Relaxed structures: Pm-3m YMg(110) on Ia-3 Y2O3(110)

4 cells of YMg(110) on 1 of Y2O3(110), with [1-1-2] along [1-1-1]; the film is strained by −1.6% and −1.6% in the plane and +0.7% along its normal. The learned potential PET-MAD placed the film on the substrate, for up to three pairs of terminations. DFT then relaxed up to 6 Å on each side of the interface, with the rest of the substrate held and the rest of the film rigid, and the same atoms of each slab alone.

The strained slab of Pm-3m YMg(110) alone (20 Mg and 20 Y atoms), relaxed in r2SCAN+rVV10:
40
Lattice="9.167 0 0 -3.0557 8.6428 0 0 0 24" pbc="T T F"
Mg 7.694 1.167 6.568
Mg 4.639 3.327 6.568
Mg 1.583 5.488 6.568
Mg -1.473 7.649 6.568
Y 4.638 0.084 6.738
Y 1.583 2.245 6.738
Y -1.473 4.406 6.738
Y 4.638 6.566 6.738
Y 0.058 0.085 9.26
Y 6.169 2.245 9.26
Y 3.113 4.406 9.26
Y 0.057 6.567 9.26
Mg 3.116 1.167 9.361
Mg 0.06 3.327 9.361
Mg 6.171 5.488 9.361
Mg 3.116 7.649 9.361
Y 4.644 0.085 12.002
Mg 7.699 1.165 12.002
Y 1.588 2.246 12.002
Mg 4.644 3.326 12.002
Y -1.468 4.406 12.002
Mg 1.588 5.487 12.002
Y 4.644 6.567 12.002
Mg -1.468 7.647 12.002
Mg 3.115 1.167 14.645
Mg 0.06 3.328 14.645
Mg 6.171 5.488 14.645
Mg 3.115 7.649 14.645
Y 0.057 0.085 14.739
Y 6.168 2.246 14.739
Y 3.113 4.406 14.739
Y 0.057 6.567 14.739
Y 4.639 0.084 17.268
Y 1.583 2.245 17.268
Y -1.473 4.405 17.268
Y 4.639 6.566 17.268
Mg 7.695 1.166 17.432
Mg 4.639 3.327 17.432
Mg 1.583 5.488 17.432
Mg -1.472 7.648 17.432

The interface (20 Mg, 60 O and 60 Y atoms), relaxed in r2SCAN+rVV10:
140
Lattice="9.167 0 0 -3.0557 8.6428 0 0 0 44.8" pbc="T T F"
O 5.155 0.825 7.099
Y 1.737 5.123 7.146
O 5.423 8.007 7.112
O 3.927 5.138 7.186
Y 4.38 2.929 7.347
O -0.431 5.522 7.309
O 2.05 3.072 7.433
Y -1.753 7.263 7.361
Y 7.308 1.183 7.52
O 6.492 3.27 7.495
Y 4.395 6.605 8.725
O -0.757 8.548 8.725
O 2.039 6.404 8.856
O -0.489 2.272 9.01
Y -1.496 4.283 8.976
Y 1.501 8.625 9.043
O 6.604 6.33 9.131
Y 1.686 2.013 9.328
O 6.793 0.095 9.378
O 4.019 2.173 9.371
Y -1.328 7.403 10.741
O 6.594 3.25 10.789
O 4.067 5.609 10.768
O -0.473 5.261 10.873
Y 7.82 1.367 10.952
O 2.052 3.471 11.038
Y 1.728 5.679 10.972
O 0.85 0.788 11.127
O 0.835 7.836 11.114
Y 4.398 3.394 11.193
O 3.917 8.638 12.502
Y 7.441 4.462 12.578
O -2.329 6.713 12.583
O 3.783 1.839 12.74
Y 1.528 2.161 12.821
Y 4.583 6.482 12.821
O -0.727 2.482 12.902
O 5.25 4.326 13.14
O 2.329 6.251 13.059
Y 1.726 8.502 13.064
Y 7.838 0.94 14.449
O 2.194 3.515 14.528
O -0.862 5.123 14.537
O 0.994 0.853 14.61
Y 4.385 2.96 14.692
Y -1.726 7.282 14.692
O 5.117 7.377 14.848
O 0.473 7.704 14.775
O 5.638 1.08 14.856
Y 1.329 5.542 14.936
O 5.385 4.231 16.244
O 8.173 2.119 16.326
Y 1.329 2.301 16.32
O 2.583 6.624 16.482
Y 4.583 0 16.564
O 3.529 2.018 16.645
Y -1.528 4.321 16.564
Y 4.782 6.342 16.807
O -2.061 6.524 16.801
O 0.727 4.412 16.883
Y 4.782 3.101 18.192
O 0.994 1.265 18.279
O 0.473 7.563 18.271
O 5.638 0.939 18.352
Y 7.838 1.361 18.435
Y 1.726 5.683 18.435
O 5.117 7.789 18.517
O 6.973 3.52 18.59
O 3.917 5.128 18.599
Y -1.726 7.703 18.678
O 0.872 4.331 19.996
Y 4.378 0.146 20.062
O 3.787 2.404 20.071
O 6.846 6.166 20.228
Y 1.533 2.173 20.276
Y 4.584 6.474 20.308
O 2.326 6.813 20.414
O 8.449 1.928 20.531
Y -1.315 4.183 20.518
O 2.198 0.018 20.649
O 5.188 0.805 22.039
Y 1.734 5.276 21.982
O 5.26 7.804 22.022
O 4.033 5.19 22.099
Y 4.379 2.986 22.192
O 6.596 3.376 22.224
Y -1.723 7.278 22.195
O 2.037 3.061 22.301
O -0.469 5.387 22.327
Y 7.402 1.178 22.382
Y 4.423 6.607 23.835
O -0.814 8.508 23.894
O -0.6 2.168 24.009
Y -1.506 4.285 23.952
O 2.066 6.375 23.988
O 6.639 6.284 24.077
Y 1.495 8.627 24.056
O 6.793 0.05 24.243
Y 1.633 1.996 24.153
O 3.978 2.224 24.265
Y -1.606 7.432 25.771
Y 7.654 1.097 25.92
Y 1.634 5.545 26.006
Y 4.438 3.051 26.205
Mg -1.5 4.286 27.19
Mg 4.603 6.374 27.168
Mg 1.431 2.195 27.276
Mg 1.382 8.583 27.274
Mg 6.082 8.592 29.108
Mg 6.081 2.088 29.171
Mg 2.971 4.293 29.207
Mg -0.061 6.454 29.157
Y 3.006 1.076 29.805
Y -0.077 3.193 29.845
Y 6.06 5.346 29.791
Y 3.018 7.502 29.751
Y 7.585 1.034 32.364
Mg 1.474 2.114 32.364
Y 4.53 3.194 32.364
Mg 7.586 4.275 32.364
Y 1.474 5.355 32.364
Mg 4.53 6.436 32.364
Y -1.582 7.516 32.364
Mg 1.474 8.596 32.364
Mg 6.057 2.116 35.006
Mg 3.002 4.277 35.006
Mg -0.054 6.437 35.006
Mg 6.057 8.598 35.006
Y 2.999 1.034 35.101
Y -0.057 3.194 35.101
Y 6.055 5.355 35.101
Y 2.999 7.516 35.101
Y 7.581 1.033 37.63
Y 4.525 3.194 37.63
Y 1.469 5.354 37.63
Y -1.586 7.515 37.63
Mg 1.47 2.115 37.793
Mg 7.581 4.276 37.793
Mg 4.525 6.436 37.793
Mg 1.47 8.597 37.793
